Relaxed structures: amorphous As24Ge24Se52

A learned potential made each cell by melting and quenching, and set its density. DFT then relaxed only the atoms.

A cell of the glass (As20Ge20Se43), relaxed in r2SCAN-D3:
83
Lattice="13.5116 0 0 0 13.5116 0 0 0 13.5116" pbc="T T T"
Se 9.334 7.49 0.07
Se 6.412 10.072 0.128
Ge 12.756 0.808 0.216
As 2.623 13.267 0.328
Se 0.388 2.935 0.427
Ge 7.593 5.88 0.491
Se 2.589 5.603 0.832
Se 7.433 0.134 1.029
Ge 2.983 7.881 1.257
As 2.071 11.093 1.493
Se 12.4 6.636 1.572
Ge 5.161 8.86 1.742
Se 12.382 13.018 2.165
Ge 0.95 5.989 2.545
Se 5.961 3.804 2.644
Se 4.19 10.826 2.719
Ge 12.075 3.506 3.007
As 7.416 5.716 2.971
Se 1.941 7.963 3.428
Se 6.114 7.656 3.571
Ge 12.006 8.725 3.651
Ge 12.45 1.159 3.911
Se 0.719 4.141 3.968
Se 9.672 8.63 4.342
As 9.012 2.595 4.354
As 1.193 0.452 4.557
Se 5.195 0.566 4.569
Ge 5.671 2.88 4.867
Se 10.599 4.285 4.965
As 0.629 11.614 5.168
Se 8.87 12.431 5.229
Ge 10.376 0.748 5.254
Se 12.704 7.348 5.549
Se 3.871 4.22 5.644
Se 7.532 5.811 5.939
Ge 7.058 0.289 6.086
Se 3.151 11.226 6.19
As 10.426 7.46 6.312
As 7.631 2.759 6.373
Se 6.117 9.198 6.634
Se 1.565 1.347 6.749
Ge 5.398 5.663 6.773
As 11.925 3.443 6.966
As 4.165 7.805 6.95
As 12.829 12.065 7.099
Se 10.652 1.517 7.526
Ge 4.971 10.955 7.74
As 10.502 9.518 7.806
Ge 1.717 12.62 7.773
Se 12.873 9.836 8.022
Se 6.419 12.779 8.199
Se 1.051 6.349 8.464
Se 11.025 4.965 8.614
Se 5.782 4.572 8.892
As 3.488 3.956 8.991
As 4.589 7.789 9.388
Se 3.603 1.572 9.496
Ge 13.073 5.051 9.845
Se 4.133 10.146 9.825
Se 10.977 12.261 9.957
Se 13.306 2.656 10.09
As 10.295 8.495 10.076
As 2.377 7.062 10.354
Se 8.153 9.548 10.374
As 11.921 10.27 10.938
Se 7.27 1.254 11.13
Se 3.006 4.878 11.171
Ge 4.826 1.2 11.481
As 1.454 2.217 11.744
Se 12.9 6.261 11.822
Ge 10.087 12.684 12.111
Se 4.227 12.538 12.204
As 0.792 13.291 12.157
Se 6.056 6.568 12.279
As 7.609 12.623 12.34
Ge 7.533 8.435 12.367
Se 10.711 1.39 12.751
Se 4.776 2.809 13.22
Se 2.038 9.465 13.246
Se 10.995 10.808 13.202
Se 8.775 3.867 13.44
Ge 7.081 2.243 13.499
Ge 11.869 4.736 13.486

A cell of the glass (As20Ge20Se43), relaxed in r2SCAN-D3:
83
Lattice="13.5116 0 0 0 13.5116 0 0 0 13.5116" pbc="T T T"
Ge 3.716 10.223 0.072
Se 10.976 5.153 0.207
Se 7.495 7.098 0.285
Se 4.094 2.399 0.481
Se 0.467 0.729 0.573
Se 8.239 10.507 0.566
Ge 8.435 12.862 0.649
Se 6.173 13.429 0.619
Se 0.152 7.927 1.032
Ge 5.923 11.059 1.109
Ge 1.792 2.603 1.376
Se 3.77 8.199 1.507
Se 11.707 11.006 1.537
Ge 11.932 6.483 1.823
As 5.137 4.077 1.956
Se 9.988 7.998 2.47
Ge 13.496 9.764 2.522
Se 9.125 0.269 2.762
Se 1.818 11.22 2.756
As 11.229 3.338 3.028
Se 3.175 4.989 2.996
Ge 11.003 12.488 3.241
Ge 3.604 9.662 3.342
Se 8.93 4.091 3.398
As 5.584 11.069 3.602
Se 5.874 2.649 3.721
Se 12.567 5.242 3.747
As 3.922 1.254 3.836
Ge 2.058 2.996 3.805
As 6.346 6.871 3.92
Ge 8.777 6.362 3.957
Ge 10.804 8.76 4.634
As 6.888 9.284 4.605
As 12.571 0.2 4.718
Se 13.133 8.921 4.74
Se 9.931 11.028 5.038
Se 11.039 2.016 5.095
Se 3.048 8.562 5.366
Se 9.853 7.109 5.985
Se 3.837 0.459 6.08
Se 6.1 6.397 6.3
Ge 5.254 8.642 6.285
As 11.789 11.941 6.383
Se 0.586 3.16 6.469
As 2.833 4.096 6.739
Se 8.261 13.276 7.009
Se 6.139 3.072 7.516
As 3.942 2.126 7.812
As 10.441 13.233 8.035
As 12.459 2.869 8.246
Se 0.694 9.746 8.243
Se 5.281 10.039 8.209
As 0.499 6.145 8.299
As 10.006 9.467 8.342
Ge 7.422 1.383 8.565
Se 2.727 5.378 8.795
Se 10.761 5.721 9.193
Se 13.145 0.896 9.42
Se 3.327 12.716 9.381
Se 9.23 2.538 9.6
Ge 11.353 7.982 9.745
Se 10.488 11.458 9.658
As 3.86 8.81 9.769
Ge 2.206 10.702 9.83
As 12.839 4.698 9.904
Se 7.182 6.844 9.917
As 0.339 8.036 9.899
Ge 8.249 9.183 10.278
Se 6.426 0.373 10.49
As 1.396 1.898 10.691
Ge 8.093 1.719 11.534
As 2.505 13.37 11.617
Ge 4.929 3.459 11.722
Se 5.223 9.385 11.702
Se 0.908 11.545 11.653
Se 10.277 8.46 11.84
Ge 6.036 7.054 11.968
Ge 9.208 6.101 12.165
Se 4.133 5.775 12.32
As 13.23 2.39 12.465
Se 9.808 0.453 12.574
Se 7.219 3.465 12.828
Se 0.857 4.27 13.498

A cell of the glass (As20Ge20Se43), relaxed in r2SCAN-D3:
83
Lattice="13.5116 0 0 0 13.5116 0 0 0 13.5116" pbc="T T T"
As 7.039 4.242 0.424
Se 7.366 6.612 0.467
Ge 8.717 13.151 0.571
Se 1.415 10.014 0.849
Ge 11.019 10.459 0.93
Ge 1.974 12.497 0.903
Se 6.643 0.72 0.958
Se 1.568 2.563 1.088
Se 8.644 10.791 1.086
Se 11.35 2.308 1.548
As 3.09 6.65 1.677
Se 11.621 8.395 1.915
Se 4.189 4.559 2.17
As 9.983 0.608 2.478
Ge 13.416 1.779 2.576
Ge 11.551 12.25 2.608
As 7.585 3.841 3.286
Se 1.318 6.633 3.332
Ge 7.075 1.257 3.42
Se 0.162 13.052 3.353
As 4.115 12.167 3.489
Se 4.399 1.186 3.621
Se 5.903 7.535 3.637
Se 6.283 11.223 3.831
Ge 5.584 5.153 4.07
As 2.201 8.733 4.094
Ge 11.749 9.148 4.14
Se 0.244 3.285 4.433
Se 10.573 11.184 4.489
Se 0.286 9.838 5.086
As 10.967 3.472 5.263
Se 10.762 7.347 5.34
Se 8.494 4.09 5.62
Ge 5.304 8.255 5.826
Se 3.346 12.122 5.811
Ge 4.246 0.789 5.991
Se 8.338 9.521 5.98
Se 10.706 1.182 6.106
As 6.177 10.573 6.171
Se 2.963 8.168 6.289
Ge 0.567 2.048 6.46
Ge 4.694 4.991 6.549
As 12.731 0.006 6.742
As 12.658 6.687 6.662
Se 6.444 0.993 6.995
Se 2.835 2.267 7.136
Ge 6.668 3.498 7.217
As 11.463 4.663 7.41
Se 6.124 6.793 7.478
As 0.052 3.685 8.216
Ge 8.784 9.507 8.291
As 9.722 7.263 8.742
As 12.105 8.077 8.707
Se 10.275 11.268 8.893
Se 4.422 12.843 9.129
Se 12.948 0.091 9.171
Ge 4.999 1.734 9.165
Se 7.842 3.643 9.316
As 11.97 2.266 9.48
Se 6.775 9.873 9.494
As 1.779 7.471 9.739
Se 1.731 9.805 10.31
Se 13.096 6.719 10.442
Se 4.817 5.171 10.637
As 2.567 12.907 10.586
As 6.801 2.111 10.895
Se 2.556 1.765 10.991
Se 8.796 7.256 10.983
Ge 9.768 11.017 11.206
Ge 3.185 6.607 11.632
As 7.828 9.455 11.566
Se 12.481 3.037 11.702
Se 9.369 13.311 11.804
Se 11.725 10.112 12.219
As 5.22 3.487 12.288
Ge 0.712 1.677 12.543
Se 4.521 8.359 12.504
Ge 2.779 9.935 12.463
Se 3.915 12.053 12.525
Se 9.143 3.794 12.845
Se 0.056 12.986 12.828
Se 1.757 5.8 13.342
Ge 9.723 6.136 13.382

A cell of the glass (As20Ge20Se43), relaxed in r2SCAN-D3:
83
Lattice="13.5116 0 0 0 13.5116 0 0 0 13.5116" pbc="T T T"
Se 11.578 7.991 0.126
Se 8.01 6.392 0.314
As 10.882 11.34 0.9
As 3.723 11.996 1.029
As 2.594 5.013 1.056
Se 5.17 10.116 1.134
Se 1.271 2.986 1.245
Se 10.778 4.226 1.257
Ge 10.104 6.54 1.331
Se 0.919 10.35 1.386
Ge 5.315 0.319 1.478
Ge 0.523 13.196 1.574
Se 7.631 13.259 1.727
As 12.198 9.503 1.902
Se 11.742 13.027 2.335
Se 1.332 6.49 2.523
Se 4.858 2.239 2.748
Ge 2.491 2.197 3.131
Ge 5.393 10.159 3.5
Se 9.955 7.197 3.616
As 7.602 7.548 3.588
Se 1.339 0.294 3.828
As 8.584 0.192 3.879
Se 7.732 9.96 3.862
Se 8.628 2.568 4.046
Se 12.552 4.229 4.281
As 4.271 8.14 4.339
Se 4.623 12.236 4.363
As 1.88 8.812 4.542
Ge 1.12 5.301 4.584
Se 2.802 3.711 4.967
Se 6.113 4.92 5.18
Ge 6.635 13.133 5.304
Ge 7.378 3.082 6.025
As 7.273 6.845 5.99
Se 1.42 10.755 6.004
Se 12.563 7.687 6.075
Se 10.883 11.109 6.073
As 1.369 7.106 6.299
Se 5.715 1.451 6.47
Ge 11.767 3.832 6.481
Se 5.258 8.111 6.514
Se 10.88 1.575 6.642
Se 9.995 5.428 6.688
Ge 12.823 9.936 6.81
As 9.135 9.657 7.019
Ge 7.286 11.459 6.98
As 5.017 10.803 7.884
Ge 8.64 3.948 8.012
As 12.068 0.47 8.487
Se 8.099 12.92 8.644
Ge 12.648 3.841 8.761
Se 0.423 1.868 8.924
Se 4.304 12.952 8.866
Se 7.314 5.645 9.061
As 1.903 9.884 9.247
Se 12.994 10.034 9.178
As 4.444 4.195 9.327
As 1.991 12.401 9.276
Se 9.679 9.593 9.379
Se 13.47 5.93 9.545
Ge 10.377 3.299 9.635
Se 3.773 6.509 9.7
Se 5.971 9.737 9.797
Se 6.968 2.083 9.884
Ge 7.954 11.086 10.101
As 10.511 1.064 10.526
As 6.372 4.216 10.807
Ge 1.961 5.477 10.805
Se 2.781 3.288 10.911
Se 10.122 4.984 11.295
Se 1.917 9.232 11.538
As 1.944 13.094 11.669
Ge 7.832 1.019 12.076
As 4.277 12.338 12.104
Se 11.945 11.435 12.248
Se 8.033 11.968 12.231
Se 11.887 1.638 12.35
Ge 12.187 4.134 12.559
Ge 0.776 11.069 12.559
Se 5.177 1.063 12.675
Se 1.39 6.304 12.958
Ge 8.691 4.059 13.233

A cell of the glass (As20Ge19Se43), relaxed in r2SCAN-D3:
82
Lattice="13.463 0 0 0 13.463 0 0 0 13.463" pbc="T T T"
As 1.526 5.081 0.06
Ge 7.088 5.643 0.164
As 6.138 12.263 0.238
Se 5.195 7.064 0.268
As 0.162 7.152 0.27
Se 7.761 0.582 0.837
Se 0.931 0.866 0.891
As 2.078 8.638 0.851
Se 9.2 10.049 1.186
Ge 3.206 0.83 1.688
As 10.067 12.254 1.751
Se 12.253 6.825 2.195
Se 11.066 1.728 2.348
As 1.282 3.987 2.313
Se 7.975 5.024 2.312
Se 3.563 3.019 2.455
Se 12.336 11.583 2.542
As 6.6 1.754 2.682
Ge 5.605 11.917 2.702
Ge 13.021 0.476 2.827
Se 1.519 9.424 3.041
Se 5.846 9.56 2.991
Se 3.35 12.496 3.183
Se 2.329 5.899 3.395
Ge 8.862 7.287 3.414
Ge 0.508 7.393 3.733
Ge 5.866 5.402 3.766
Se 7.08 13.262 3.956
Se 10.337 5.775 4.757
Se 6.662 3.397 5.028
Se 10.144 9.619 5.012
Se 0.345 0.76 5.059
Ge 12.129 11.165 5.129
Ge 5.87 9.084 5.314
As 10.256 12.852 5.33
Se 7.095 7.049 5.4
As 11.544 1.522 5.584
Ge 11.075 7.665 5.925
Se 13.459 7.615 6.062
Se 3.787 8.901 6.468
Se 3.591 4.736 6.724
Se 6.762 10.758 6.754
As 5.446 3.24 7.085
As 4.38 11.139 7.145
Se 8.991 2.14 7.282
Se 2.534 1.046 7.726
As 10.027 12.493 7.77
As 11.125 1.239 8.041
Ge 2.197 3.378 8.013
Se 10.068 7.359 8.083
As 7.042 4.794 8.163
Se 0.007 4.202 8.255
Se 11.952 11.101 8.363
Se 1.69 10.761 9.022
As 6.359 7.857 9.19
Ge 10.982 9.177 9.29
As 8.548 3.208 9.357
As 3.97 11.201 9.633
As 3.421 0.929 10.016
Se 5.751 5.682 9.963
Se 13.228 0.813 10.411
Se 7.394 1.305 10.361
Ge 0.309 3.131 10.429
Se 2.771 3.362 10.417
Se 12.719 8.013 10.4
Ge 4.625 8.97 10.588
Se 2.73 7.554 10.784
Se 9.294 10.082 10.833
Ge 1.178 9.357 10.868
Ge 7.657 8.306 11.284
As 1.707 0.067 11.533
Se 13.001 4.358 12.324
Se 8.85 6.525 12.291
Ge 7.754 2.218 12.505
Se 9.781 3.32 12.719
As 5.851 9.181 12.794
Se 5.947 3.689 12.919
Ge 10.951 10.061 12.949
Se 1.304 10.547 12.925
Se 10.697 12.644 12.902
Se 4.295 0.179 13.105
Ge 11.649 1.679 13.345

A cell of the glass (As18Ge19Se41), relaxed in r2SCAN-D3:
78
Lattice="13.2415 0 0 0 13.2415 0 0 0 13.2415" pbc="T T T"
Se 12.081 11.265 0.109
Se 10.543 7.992 0.153
Se 7.997 2.738 0.843
Ge 12.704 0.136 1.049
Se 3.875 6.159 1.319
As 9.952 10.048 1.322
Ge 11.626 3.489 1.819
Se 1.02 9.007 1.878
Se 10.836 1.235 2.056
Se 4.797 10.002 2.115
As 0.271 6.753 2.163
Se 0.721 3.502 2.264
Ge 3.19 8.223 2.34
Se 1.051 12.767 2.687
Se 7.96 8.623 2.788
Ge 8.29 3.873 2.941
Se 10.35 5.108 2.979
Se 6.542 5.286 3.677
As 11.444 9.1 3.872
Se 9.05 12.191 4.059
Se 3.448 3.415 4.343
Ge 7.448 10.448 4.356
As 0.928 6.505 4.465
As 9.464 7.756 4.533
As 4.859 10.414 4.47
Se 4.131 12.698 4.48
Se 3.235 7.401 4.572
Ge 13.069 0.114 4.696
Se 8.897 2.539 4.796
Ge 11.153 11.334 4.951
As 6.767 1.543 5.207
Ge 5.652 3.725 5.252
As 0.131 8.701 5.332
Ge 2.115 12.655 5.917
Se 8.227 9.05 6.277
Se 0.149 3.115 6.461
Ge 2.592 3.293 6.517
Se 10.798 5.828 6.721
Ge 10.062 10.539 7.097
Ge 12.231 7.732 7.235
As 3.285 1.122 7.362
Se 2.363 10.817 7.437
Ge 5.454 4.476 7.646
As 6.97 1.134 7.709
Se 3.17 5.19 7.8
Se 9.07 2.236 8.048
Ge 12.414 4.82 8.066
Se 6.997 6.138 8.207
As 4.54 11.396 8.318
Se 12.121 12.894 8.258
Ge 13.193 1.718 8.538
Se 8.563 11.705 8.547
Se 11.214 9.248 8.711
Se 0.422 6.632 8.817
Se 5.232 9.155 8.836
Ge 9.955 0.313 9.117
As 5.521 2.584 9.177
Se 2.104 1.39 9.412
Se 11.896 3.272 9.771
Ge 7.625 5.488 10.438
Se 9.888 6.168 10.51
As 3.84 11.761 10.711
As 7.297 3.085 10.805
As 4.924 9.566 11.214
Se 9.973 0.57 11.419
Ge 10.248 11.349 11.54
Se 5.796 12.916 11.535
Se 2.223 4.439 11.615
As 8.992 8.175 11.577
Se 2.825 8.499 11.789
As 3.772 6.299 12.205
Se 6.936 6.928 12.221
Se 0.662 1.136 12.475
Se 4.696 1.313 12.879
As 5.934 3.358 12.881
Se 11.684 4.278 12.858
Ge 0.659 3.458 13.098
Se 8.286 10.959 13.141
